Relaxed structures from a DFT study of an O vacancy near the interface of SiO2 on Si0.5Ge0.5(001) strained to Si

They can include metastable forms and reference structures, such as a clean host or a free molecule. Learned potentials proposed many of the starting structures, and made any amorphous part.

A periodic cell (Ge88H12O137Si178, charge +1, net moment 1 μB), relaxed in HSE06:
415
Lattice="10.8886 10.8886 0 -10.8886 10.8886 0 0.5626 0.159 30.5215" pbc="T T T"
O -8.023 8.152 0.147
O 2.982 7.948 0.219
O -2.496 13.529 0.241
O -2.539 2.637 0.28
Si 1.723 6.958 0.648
Si -6.953 9.315 0.629
Si -6.468 15.024 0.627
Si 1.684 17.98 0.592
Si 3.994 9.169 0.658
Si -9.562 12.089 0.705
Si -3.587 12.398 0.749
Si 4.276 14.993 0.665
Si -3.352 7.316 0.766
Si -1.659 9.043 0.824
Si 7.253 12.399 0.766
Si -1.473 14.698 0.765
Si -3.369 18.226 0.787
Si -1.749 19.999 0.757
Si -1.447 3.732 0.856
Si 1.273 12.021 0.951
Si 2.829 5.313 1.928
Ge -5.239 8.225 1.921
Si 2.804 16.335 1.916
Si -2.573 5.455 2.01
Ge 5.659 8.164 2.019
Si 2.867 10.738 2.046
Si -8.076 10.853 2.021
Ge -5.154 13.649 2.035
Ge 5.664 13.642 2.025
Si -2.57 16.37 2.01
Ge 0.133 19.125 1.969
Ge 0.178 8.115 2.051
Si -2.567 10.798 2.1
Si 8.267 10.808 2.132
Ge 0.138 13.662 2.145
Ge 0.112 2.585 2.18
Ge 4.216 6.711 3.347
Ge -6.652 6.792 3.325
Si 1.538 4.015 3.421
Si -3.905 4.122 3.449
Si -9.395 9.538 3.442
Ge 4.214 12.24 3.386
Ge -6.662 12.258 3.361
Si 1.582 15.013 3.445
Ge -1.162 17.672 3.433
Ge -1.185 6.717 3.484
Si -3.976 9.536 3.472
Si 1.491 9.474 3.489
Si 6.896 9.533 3.514
Ge -1.206 12.142 3.515
Si -3.862 15.018 3.461
Ge 9.616 12.132 3.572
Si -2.588 2.747 4.849
Si 2.907 8.126 4.793
Si -8.001 8.179 4.76
Si -2.578 8.168 4.806
Si -7.991 13.612 4.818
Si -2.529 13.649 4.831
Si 2.89 13.629 4.814
Ge 5.566 16.313 4.829
Si -2.571 19.059 4.817
Ge 0.189 5.336 4.879
Ge 0.171 10.803 4.934
Ge -5.329 10.882 4.856
Ge 5.539 10.869 4.895
Ge -5.306 16.283 4.854
Ge 0.18 16.295 4.878
Ge 0.147 21.678 4.938
Ge -3.909 6.802 6.235
Ge 1.573 6.771 6.239
Si -6.714 9.513 6.218
Si 4.168 9.489 6.244
Ge -9.336 12.237 6.245
Ge -3.889 12.26 6.228
Si -6.684 14.947 6.246
Si 4.206 14.968 6.237
Ge -3.902 17.686 6.24
Ge 1.592 17.7 6.234
Si -1.235 4.034 6.264
Si -1.271 9.477 6.266
Ge 1.559 12.252 6.253
Ge 6.965 12.266 6.261
Si -1.211 14.948 6.259
Si -1.268 20.359 6.285
Si -2.574 5.391 7.628
Ge -5.311 8.201 7.633
Ge 0.154 8.156 7.636
Ge 5.587 8.19 7.649
Si -8.028 10.835 7.643
Si 2.856 10.834 7.649
Ge -5.277 13.641 7.646
Si -2.569 16.279 7.634
Ge 0.154 2.717 7.672
Si 2.89 5.395 7.665
Si 8.299 10.849 7.657
Si -2.581 10.853 7.651
Ge 0.159 13.621 7.675
Ge 5.587 13.653 7.66
Si 2.885 16.297 7.656
Ge 0.158 19.047 7.651
Ge -1.235 6.762 9.035
Si -3.933 9.534 9.047
Si 1.515 9.508 9.046
Ge -6.687 12.239 9.016
Ge 4.189 12.244 9.025
Ge -1.227 17.646 9.042
Si 1.525 20.399 9.049
Si 1.549 4.059 9.053
Ge 4.211 6.797 9.078
Si 6.958 9.532 9.059
Ge -1.25 12.231 9.078
Ge 9.635 12.224 9.082
Si -3.891 14.965 9.057
Si 1.556 14.957 9.056
Si 6.992 14.971 9.058
Ge 4.212 17.694 9.071
Si -2.588 8.163 10.398
Si -7.993 13.622 10.446
Si -2.583 19.047 10.403
Ge 0.159 5.379 10.451
Si 2.852 8.2 10.463
Ge 0.149 10.832 10.474
Ge -5.32 10.883 10.45
Ge 5.566 10.887 10.451
Si -2.582 13.636 10.485
Si 2.889 13.626 10.455
Si 8.302 13.637 10.481
Ge -5.266 16.294 10.472
Ge 0.162 16.265 10.46
Ge 5.62 16.301 10.471
Si 2.854 19.086 10.466
Ge 0.152 21.718 10.475
Si -1.288 9.48 11.81
Si 9.607 9.476 11.812
Si 4.168 9.576 11.849
Si -1.225 4.069 11.873
Ge -3.875 6.808 11.873
Ge 1.544 6.77 11.859
Si -6.718 9.572 11.851
Ge -9.315 12.232 11.851
Ge 1.568 12.233 11.856
Ge -3.97 12.284 11.888
Ge 6.916 12.287 11.887
Si -6.661 14.956 11.857
Si -1.221 14.955 11.881
Si 4.228 14.96 11.859
Ge -3.873 17.692 11.874
Ge 1.548 17.657 11.865
Ge 0.183 2.723 13.244
Ge 0.068 8.119 13.211
Ge -5.31 8.24 13.194
Ge 5.58 8.242 13.188
Si -2.655 10.798 13.177
Si 8.234 10.798 13.17
Ge 0.071 19.004 13.216
Si -2.538 5.412 13.287
Si 2.925 5.403 13.256
Si -8.014 10.883 13.326
Si 2.873 10.885 13.327
Ge 0.181 13.609 13.256
Si -2.536 16.3 13.291
Si 2.926 16.289 13.264
Ge -5.333 13.682 13.376
Ge 5.553 13.685 13.376
Ge -1.276 12.137 14.503
Ge 9.614 12.138 14.492
Si 1.594 4.062 14.635
Ge 4.265 6.854 14.621
Si 1.464 9.448 14.551
Si 1.598 14.948 14.646
Ge 4.268 17.739 14.63
Si 1.468 20.333 14.554
Si -3.977 9.536 14.656
Si 6.915 9.538 14.651
Si -3.868 15.036 14.733
Si 7.019 15.038 14.732
Ge -1.249 6.783 14.759
Ge -6.72 12.284 14.828
Ge 4.165 12.289 14.83
Ge -1.247 17.671 14.765
Si 0.054 10.723 15.861
Si 8.378 13.549 15.943
Si 0.057 21.617 15.853
Si 2.804 8.174 15.966
Si -2.513 13.549 15.953
Si 2.807 19.061 15.973
Ge 0.253 5.384 16.064
Ge -5.067 5.714 16.122
Ge 5.824 5.724 16.11
Si -2.64 8.237 16.073
Si 8.254 8.245 16.074
Ge 0.254 16.271 16.07
Si 3.011 2.996 16.215
Ge -5.264 10.882 16.17
Ge 5.629 10.886 16.162
Si 3.009 13.88 16.234
O 1.086 0.898 16.558
O 1.079 11.771 16.586
Si -0.81 3.619 17.216
Si -0.807 14.505 17.222
Si 4.234 4.607 17.339
Si 3.983 9.617 17.345
Si -1.457 9.752 17.348
Si 9.437 9.764 17.35
Si 1.833 6.577 17.379
Si -6.903 9.609 17.361
Si -3.568 12.058 17.407
Si 7.321 12.065 17.402
Si 4.233 15.491 17.362
Si 1.833 17.467 17.385
Si 0.798 2.014 17.698
O 2.29 2.663 17.703
Si 0.791 12.896 17.717
O 2.285 13.542 17.719
Ge -3.949 7.19 17.778
Ge 6.937 7.199 17.773
O 3.073 5.638 17.891
O -2.469 10.936 17.892
O 8.419 10.944 17.89
O 3.072 16.528 17.902
H -7.819 10.572 18.029
H 3.069 10.581 18.015
H -1.253 4.021 18.562
O -5.86 14.859 18.606
H -1.238 14.913 18.57
O 5.021 14.87 18.642
O 1.105 7.2 18.691
O -0.895 8.947 18.659
O -4.065 12.911 18.705
O 6.82 12.922 18.695
O 1.106 18.099 18.693
O -0.89 19.852 18.664
Si -5.545 8.573 18.901
Si 5.327 8.575 18.888
O 0.305 1.224 19.017
O 0.287 12.123 19.044
O -3.34 4.491 19.433
Si -0.251 7.667 19.422
Si -4.549 14.308 19.36
Si 6.333 14.301 19.384
O -3.328 15.381 19.387
Si -0.245 18.573 19.428
O -1.289 6.414 19.464
O -1.288 17.322 19.466
Si -2.867 16.929 19.638
Si -2.871 6.04 19.655
O -4.947 9.871 19.73
O 5.924 9.864 19.731
O 4.728 7.555 20.028
O -6.116 7.554 20.058
Si 0.047 1.26 20.606
Si 0.033 12.153 20.635
O 0.158 8.156 20.906
O -5.018 14.033 20.864
O 5.873 13.983 20.882
O 0.175 19.063 20.908
O -1.546 12.119 21.044
O 9.355 12.083 21.001
O 0.683 2.636 21.124
O -3.142 6.371 21.234
Si -5.25 10.449 21.218
Si 5.664 10.406 21.239
O -10.149 10.811 21.212
O 0.695 10.794 21.23
O 0.704 13.512 21.152
O -3.15 17.223 21.219
O -6.232 11.725 21.259
O 4.684 11.681 21.336
O 3.269 3.014 21.468
O 3.291 13.866 21.53
Si 4.555 7.684 21.635
Si -6.315 7.717 21.66
Si -6.165 13.278 21.705
O -3.853 10.932 21.842
O 7.084 10.857 21.831
Si 4.747 13.24 21.758
O 1.596 4.993 21.867
Si 0.029 9.456 21.852
O 1.619 15.863 21.907
Si 0.102 20.363 21.865
Si 1.792 3.376 22.021
O 3.03 7.302 21.999
O -5.979 9.258 22.047
O 3.062 18.167 22.008
O 4.955 9.198 22.061
O -1.552 9.727 22.091
Si -2.298 11.161 22.126
Si 8.626 11.154 22.12
Si 1.809 14.244 22.062
O 9.423 9.75 22.171
O 5.506 6.665 22.437
O -5.332 6.769 22.512
Si -3.848 6.171 22.681
Si -3.872 17.044 22.66
Si 2.313 6.098 22.8
Si 2.349 16.973 22.826
O -3.916 4.614 23.121
O -5.686 13.478 23.238
O -3.879 15.504 23.181
O 0.891 20.079 23.237
O 0.744 9.178 23.262
O 5.247 13.449 23.287
O 1.531 2.843 23.52
O 3.448 5.283 23.615
O -2.16 11.807 23.594
O 8.725 11.881 23.55
O 1.53 13.709 23.555
O 3.485 16.145 23.628
O -3.197 17.984 23.795
O 1.289 6.698 23.885
O -3.115 6.978 23.878
O 1.353 17.597 23.926
Si -4.691 14.426 24.091
Si 6.224 14.453 24.101
H 1.974 3.252 24.267
H 1.989 14.096 24.303
Si 0.659 8.077 24.428
Si 0.704 18.991 24.411
O -0.85 18.729 24.648
O -0.846 7.779 24.849
O -3.714 13.45 24.921
O 7.28 13.573 24.939
Si -2.848 12.09 25.018
Si 8.083 12.177 24.989
Si 3.902 5.139 25.143
Si -2.312 18.305 25.106
Si -2.29 7.236 25.242
O -5.574 15.264 25.16
O 5.353 15.283 25.187
Si 3.915 16 25.164
O -3.766 10.807 25.442
O 7.067 10.973 25.413
O 1.44 8.63 25.71
O 2.726 4.233 25.804
O 4.039 6.588 25.831
O 2.767 15.047 25.812
O 1.37 19.525 25.764
O 4 17.445 25.859
O 8.017 8.62 26.036
O 9.314 12.336 26.026
O -2.25 16.969 26.007
O -2.161 5.843 26.075
H 2.942 10.626 26.144
O -1.654 12.341 26.086
O -2.952 8.38 26.183
O 5.474 8.824 26.153
O -5.469 8.79 26.261
Si -4.039 9.55 26.434
Si 6.844 9.677 26.36
H -8.051 10.599 26.396
O 0.685 13.618 26.609
O 0.775 2.665 26.666
Si 2.245 9.507 26.783
Si 4.568 7.689 26.887
Si -8.751 9.43 26.939
Si -6.376 7.629 26.952
Si -0.724 2.231 27.144
Si 2.033 3.576 27.103
Si -0.853 13.313 27.104
Si 1.969 14.467 27.088
O -1.602 14.747 27.204
Si -1.951 16.298 27.43
O -1.506 3.613 27.498
Si -1.942 5.177 27.532
O 3.303 8.492 27.507
O -7.666 8.383 27.577
O -7.736 13.561 27.833
O 1.204 10.124 27.88
O -3.995 10.169 27.937
O 6.837 10.248 27.883
O 2.974 13.493 27.895
O -5.54 15.073 27.931
O 5.387 6.875 28.029
O 5.196 14.96 28.008
O 1.572 15.723 28.014
O 1.068 20.822 28.048
O 1.582 4.782 28.068
O -5.537 6.767 28.054
O -0.706 17.062 28.166
O -3.346 5.281 28.331
O -0.755 6.017 28.291
O -5.485 12.373 28.268
O -3.276 16.382 28.347
O 10.353 12.067 28.37
O 5.2 12.304 28.436
Si -6.287 13.752 28.514
Si 4.396 13.687 28.621
Si 5.963 16.265 28.619
Si -4.86 16.392 28.606
Si -4.732 11.134 28.999
Si 6.105 11.101 29.037
Si 0.559 16.485 29.003
Si 0.565 5.496 29.087
Si 11.017 10.757 29.067
Si 0.903 10.17 29.453
O 9.906 9.753 29.704
O 1.416 6.654 29.843
O -0.6 9.706 29.832
O -5.801 10.247 29.835
O 1.42 17.599 29.795
H -3.069 7.231 29.855
O 5.135 10.096 29.863
H -3.145 18.165 29.89
O -3.62 11.785 29.97
O 7.214 11.787 29.982
O -0.053 15.396 30.025
O 0.037 4.404 30.14
O 1.149 11.683 30.101
O -6.457 14.051 30.097
H 2.497 2.255 30.247
O 5.761 5.407 30.211
H 1.872 9.346 30.151
O 4.099 14.033 30.194
O 5.701 16.174 30.223
O -9.921 11.204 30.371

A periodic cell (Ge88H12O137Si178), relaxed in HSE06:
415
Lattice="10.8886 10.8886 0 -10.8886 10.8886 0 0.5626 0.159 30.5215" pbc="T T T"
H 2.04 13.365 0.022
O -8.026 8.156 0.147
O 2.869 8.173 0.119
O -2.512 2.682 0.262
O -2.513 13.555 0.26
Si 1.701 7.099 0.573
Si -6.956 9.318 0.633
Si 3.925 9.348 0.605
Si -6.492 15.049 0.63
Si 4.45 15.014 0.624
Si 1.704 17.951 0.584
Si -3.335 7.424 0.703
Si -1.704 9.246 0.656
Si -9.568 12.11 0.706
Si 1.306 12.294 0.689
Si -1.74 19.989 0.744
Si -1.438 3.796 0.834
Si -3.616 12.435 0.77
Si 7.301 12.426 0.767
Si -3.399 18.243 0.767
Si -1.465 14.675 0.878
Si 2.811 5.422 1.868
Ge -5.245 8.228 1.916
Ge 0.132 8.281 1.911
Ge 5.607 8.252 1.933
Si 2.753 10.91 1.944
Si 2.826 16.264 1.851
Si -2.569 5.54 1.959
Si -8.084 10.867 2.015
Ge -5.189 13.684 2.047
Si -2.601 16.394 2.014
Ge 0.137 19.099 1.958
Si -2.608 10.844 2.13
Si 8.303 10.821 2.118
Ge 5.74 13.673 2.064
Ge 0.117 2.64 2.162
Ge 0.059 13.533 2.24
Ge -6.667 6.761 3.286
Ge 4.205 6.79 3.307
Ge 4.188 12.282 3.332
Si 1.542 4.093 3.377
Si -3.852 4.185 3.449
Ge -1.174 6.835 3.394
Si -9.403 9.537 3.425
Si 1.485 9.574 3.4
Ge -6.683 12.279 3.364
Si 1.538 14.981 3.392
Ge -1.184 17.682 3.434
Si -4.007 9.553 3.469
Si 6.881 9.564 3.47
Si -3.89 15.046 3.474
Ge -1.297 12.16 3.606
Ge 9.635 12.168 3.557
Si -8.007 8.169 4.734
Si 2.866 8.2 4.733
Si -2.563 2.785 4.841
Ge -5.321 5.44 4.82
Ge 0.175 5.422 4.815
Si -2.584 8.204 4.79
Ge 5.521 10.911 4.843
Si -8.01 13.664 4.791
Si 2.881 13.659 4.789
Ge -5.339 16.338 4.828
Ge 0.177 16.292 4.848
Si -2.591 19.09 4.793
Ge 0.149 10.808 4.928
Ge -5.353 10.902 4.859
Si -2.596 13.667 4.879
Ge 0.151 21.697 4.921
Si -1.217 4.091 6.233
Ge -3.91 6.826 6.218
Ge 1.567 6.825 6.201
Si -6.732 9.515 6.203
Si 4.153 9.529 6.203
Ge -9.339 12.268 6.224
Ge 1.548 12.271 6.225
Ge 6.957 12.294 6.224
Si -6.703 14.988 6.229
Si 4.197 14.983 6.222
Ge -3.916 17.715 6.223
Ge 1.574 17.704 6.213
Si -1.279 9.493 6.27
Ge -3.941 12.281 6.261
Si -1.226 14.969 6.253
Si -1.282 20.386 6.263
Ge 0.154 2.755 7.648
Si -2.578 5.413 7.615
Si 2.868 5.435 7.641
Ge -5.315 8.218 7.623
Ge 0.142 8.17 7.633
Ge 5.567 8.224 7.622
Si -8.041 10.854 7.625
Si -2.597 10.87 7.649
Si 2.846 10.858 7.629
Si 8.286 10.878 7.633
Ge 5.581 13.668 7.643
Si -2.583 16.304 7.622
Si 2.877 16.313 7.643
Ge 0.144 19.063 7.627
Ge 0.151 13.635 7.659
Ge -5.321 13.671 7.654
Si 1.546 4.085 9.042
Ge -1.24 6.773 9.034
Si -3.94 9.547 9.046
Si 1.51 9.526 9.033
Si 6.947 9.554 9.039
Ge -6.712 12.254 9.018
Ge 4.184 12.258 9.013
Si -3.905 14.984 9.047
Si 1.549 14.97 9.044
Si 6.988 14.984 9.043
Ge -1.238 17.668 9.031
Si 1.511 20.416 9.031
Ge 4.2 6.823 9.058
Ge -1.258 12.248 9.069
Ge 9.628 12.255 9.056
Ge 4.205 17.707 9.059
Si 2.877 2.751 10.445
Si -2.595 8.173 10.397
Si 8.294 8.18 10.392
Ge -5.33 10.899 10.444
Ge 5.558 10.899 10.443
Si 2.883 13.638 10.446
Ge 0.153 16.279 10.446
Ge 0.151 5.388 10.45
Si 2.843 8.215 10.455
Ge 0.141 10.844 10.465
Si -2.594 13.65 10.474
Si 8.295 13.65 10.473
Ge -5.28 16.314 10.459
Ge 5.613 16.31 10.46
Si 2.845 19.103 10.451
Ge 0.138 21.738 10.456
Si -1.29 9.487 11.808
Si 9.599 9.493 11.804
Si -6.726 9.583 11.843
Si 4.163 9.583 11.845
Ge -9.331 12.242 11.847
Ge 1.564 12.24 11.848
Si -1.23 4.075 11.873
Si 4.222 4.079 11.851
Ge -3.882 6.812 11.869
Ge 1.54 6.78 11.856
Ge -3.974 12.292 11.884
Ge 6.913 12.294 11.883
Si -1.23 14.966 11.869
Si 4.224 14.967 11.854
Ge -3.882 17.705 11.864
Ge 1.543 17.669 11.853
Ge 0.172 2.725 13.249
Ge 0.064 8.123 13.214
Ge -5.317 8.247 13.187
Ge 5.572 8.245 13.188
Si -2.659 10.803 13.177
Si 8.228 10.805 13.176
Ge 0.173 13.615 13.244
Ge 0.068 19.017 13.208
Si -2.545 5.415 13.287
Si 2.919 5.409 13.257
Si -8.023 10.891 13.32
Si 2.866 10.889 13.323
Si -2.545 16.308 13.282
Si 2.92 16.299 13.257
Ge -5.34 13.688 13.37
Ge 5.548 13.686 13.376
Ge -1.274 12.139 14.502
Ge 9.611 12.139 14.505
Si 1.593 4.061 14.636
Ge 4.264 6.853 14.627
Si 1.463 9.449 14.556
Si 1.591 14.951 14.635
Ge 4.264 17.747 14.627
Si 1.466 20.339 14.556
Si -3.98 9.533 14.655
Si 6.909 9.535 14.655
Si -3.872 15.037 14.728
Si 7.018 15.035 14.735
Ge -1.253 6.781 14.763
Ge -6.725 12.286 14.826
Ge 4.162 12.282 14.833
Ge -1.25 17.675 14.754
Si 0.049 10.72 15.866
Si -2.518 13.548 15.949
Si 0.052 21.611 15.865
Si 2.801 8.17 15.974
Si 8.37 13.545 15.958
Si 2.808 19.067 15.979
Ge 0.248 5.373 16.069
Ge -5.071 5.715 16.117
Ge 5.82 5.712 16.12
Si -2.649 8.229 16.082
Si 8.248 8.234 16.076
Ge 0.249 16.27 16.064
Si 3.009 2.994 16.221
Ge -5.267 10.88 16.167
Ge 5.618 10.873 16.174
Si 2.999 13.878 16.223
O 1.079 0.877 16.596
O 1.072 11.758 16.61
Si -0.809 3.606 17.23
Si -0.813 14.503 17.219
Si 4.227 15.486 17.346
Si 4.232 4.599 17.358
Si 1.827 6.569 17.38
Si -6.894 9.607 17.377
Si 3.989 9.588 17.374
Si -1.464 9.746 17.352
Si 9.431 9.747 17.354
Si 7.315 12.05 17.409
Si -3.572 12.056 17.403
Si 1.831 17.463 17.379
Si 0.801 2.003 17.726
O 2.29 2.659 17.71
Si 0.786 12.895 17.727
O 2.277 13.548 17.712
Ge -3.954 7.175 17.794
Ge 6.95 7.171 17.784
O 3.07 5.636 17.9
O -2.472 10.935 17.893
O 8.42 10.933 17.897
O 3.069 16.522 17.895
H -7.808 10.571 18.046
H 3.079 10.549 18.055
H -1.242 4.02 18.575
O -5.873 14.858 18.639
H -1.25 14.914 18.564
O 5.018 14.852 18.619
O 1.096 7.194 18.691
O -0.902 8.943 18.668
O -4.081 12.901 18.701
O 6.807 12.895 18.709
O 1.104 18.085 18.693
O -0.897 19.829 18.667
Si 5.351 8.541 18.911
Si -5.546 8.557 18.924
O 0.337 1.229 19.066
O 0.296 12.135 19.068
O -3.343 4.464 19.417
Si -0.254 7.664 19.43
Si -4.566 14.283 19.385
Si 6.32 14.284 19.376
O -3.342 15.355 19.425
Si -0.249 18.549 19.428
O -1.294 6.411 19.48
O -1.284 17.292 19.468
Si -2.87 6.01 19.668
O 5.947 9.842 19.737
Si -2.861 16.899 19.664
O -4.928 9.832 19.777
O -6.139 7.534 20.068
O 4.803 7.517 20.077
Si 0.06 1.246 20.652
Si 0.036 12.14 20.657
O 0.175 8.151 20.908
O -5.026 13.97 20.884
O 5.841 13.989 20.873
O 0.168 19.03 20.912
O 9.361 12.095 21.02
O -1.542 12.078 21.062
O 0.715 2.602 21.198
Si 5.655 10.414 21.228
O 0.716 10.785 21.245
O 0.677 13.504 21.2
O -3.128 6.282 21.26
Si -5.213 10.386 21.277
O -10.18 10.773 21.259
O -6.207 11.653 21.335
O 4.645 11.669 21.275
O -3.109 17.184 21.255
O 3.261 13.855 21.532
O -7.59 13.838 21.572
Si -6.305 7.653 21.678
Si 4.622 7.669 21.684
Si 4.717 13.22 21.733
O 7.049 10.934 21.828
Si -6.131 13.209 21.773
O 1.645 4.96 21.937
Si 0.071 9.439 21.876
O -3.818 10.876 21.902
O 1.602 15.854 21.947
Si 0.034 20.32 21.872
O 3.101 7.26 22.036
O 3.064 18.145 22.047
Si 1.821 3.341 22.102
O -5.916 9.173 22.1
O 4.974 9.205 22.074
O -1.505 9.704 22.149
O 9.339 9.706 22.084
Si 8.606 11.147 22.108
Si 1.792 14.235 22.096
Si -2.263 11.13 22.173
O -5.348 6.639 22.48
O 5.598 6.7 22.523
Si -3.855 6.076 22.698
Si -3.809 16.979 22.706
Si 2.379 6.07 22.855
Si 2.343 16.956 22.869
O -3.892 4.523 23.175
O -3.862 15.42 23.159
O 0.818 9.147 23.267
O -5.606 13.388 23.295
O 5.223 13.385 23.261
O 0.73 20.032 23.288
O 1.54 2.824 23.601
O 3.521 5.248 23.65
O -2.099 11.803 23.627
O 8.763 11.807 23.564
O 1.533 13.698 23.593
O 3.466 16.117 23.671
O -3.163 6.938 23.88
O -3.067 17.791 23.893
O 1.379 6.693 23.952
O 1.351 17.588 23.964
Si 6.209 14.342 24.115
Si -4.626 14.367 24.134
H 1.991 3.23 24.345
H 1.975 14.104 24.343
Si 0.685 8.062 24.451
Si 0.683 18.959 24.486
O -0.851 7.74 24.743
O -0.817 18.616 24.9
Si 8.118 12.053 25.013
O -3.611 13.441 24.987
O 7.204 13.386 24.951
Si -2.763 12.062 25.07
Si 3.965 5.101 25.183
Si -2.281 7.214 25.207
O -5.506 15.229 25.186
O 5.328 15.179 25.184
Si 3.917 15.949 25.2
Si -2.252 18.029 25.271
O -3.718 10.794 25.449
O 7.259 10.737 25.451
O 2.789 4.179 25.824
O 1.357 8.638 25.78
O 1.442 19.568 25.753
O 4.068 6.55 25.873
O 2.741 15.031 25.855
O 4.057 17.395 25.89
O -2.128 5.817 26.026
O 9.347 12.326 26.023
O -2.101 16.605 26.053
O 7.946 8.266 26.219
O -2.914 8.364 26.168
O -5.438 8.789 26.212
O 5.453 8.822 26.238
O -1.565 12.214 26.156
H 2.89 10.597 26.272
Si -4.007 9.533 26.431
Si 6.919 9.499 26.449
H -7.99 10.625 26.439
O 0.795 2.668 26.666
O 0.814 13.438 26.792
Si -6.327 7.631 26.937
Si 4.548 7.667 26.944
Si 2.159 9.489 26.895
Si -8.697 9.448 26.955
Si -0.7 2.226 27.143
Si 2.07 3.545 27.122
Si 2.076 14.372 27.176
Si -0.675 12.946 27.305
O -1.485 3.61 27.484
Si -1.87 5.189 27.493
O 3.244 8.433 27.541
Si -1.869 15.965 27.529
O -7.616 8.383 27.567
O -1.463 14.381 27.586
O 6.967 10.129 27.948
O -3.983 10.156 27.937
O -7.736 13.491 27.854
O 3.212 13.473 27.882
O -5.589 15.057 27.929
O 5.359 15.052 27.916
O -5.438 6.839 28.043
O 5.428 6.844 28.045
O 1.094 10.115 27.955
O 1.661 4.758 28.092
O 1.113 20.829 28.061
O -0.652 6.032 28.179
O 5.496 12.341 28.207
O 1.662 15.58 28.15
O -0.666 16.834 28.216
O -3.229 5.368 28.341
O -5.467 12.362 28.276
O -3.257 16.189 28.331
O 10.377 12.062 28.367
Si -6.293 13.725 28.535
Si 4.679 13.7 28.509
Si -4.837 16.339 28.6
Si 6.076 16.343 28.605
Si 0.11 11.067 28.857
Si -4.715 11.124 29.009
Si 6.217 11.113 28.991
Si 0.622 5.529 29.05
Si 11.039 10.753 29.073
Si 0.621 16.372 29.09
O 9.929 9.738 29.688
O -0.91 10.05 29.656
O 1.445 6.716 29.771
H -3.106 7.32 29.809
O -5.79 10.238 29.834
O 5.117 10.245 29.807
O 1.443 17.583 29.777
H -3.115 18.142 29.86
O 0.995 11.728 30.037
O -3.617 11.795 29.981
O 7.285 11.793 29.985
O 0.041 4.48 30.118
O -6.463 14.047 30.113
O 4.58 13.979 30.097
H 2.485 2.255 30.227
O 0.058 15.355 30.197
O -5.1 16.273 30.205
O 5.807 16.274 30.207
O -9.929 11.212 30.388
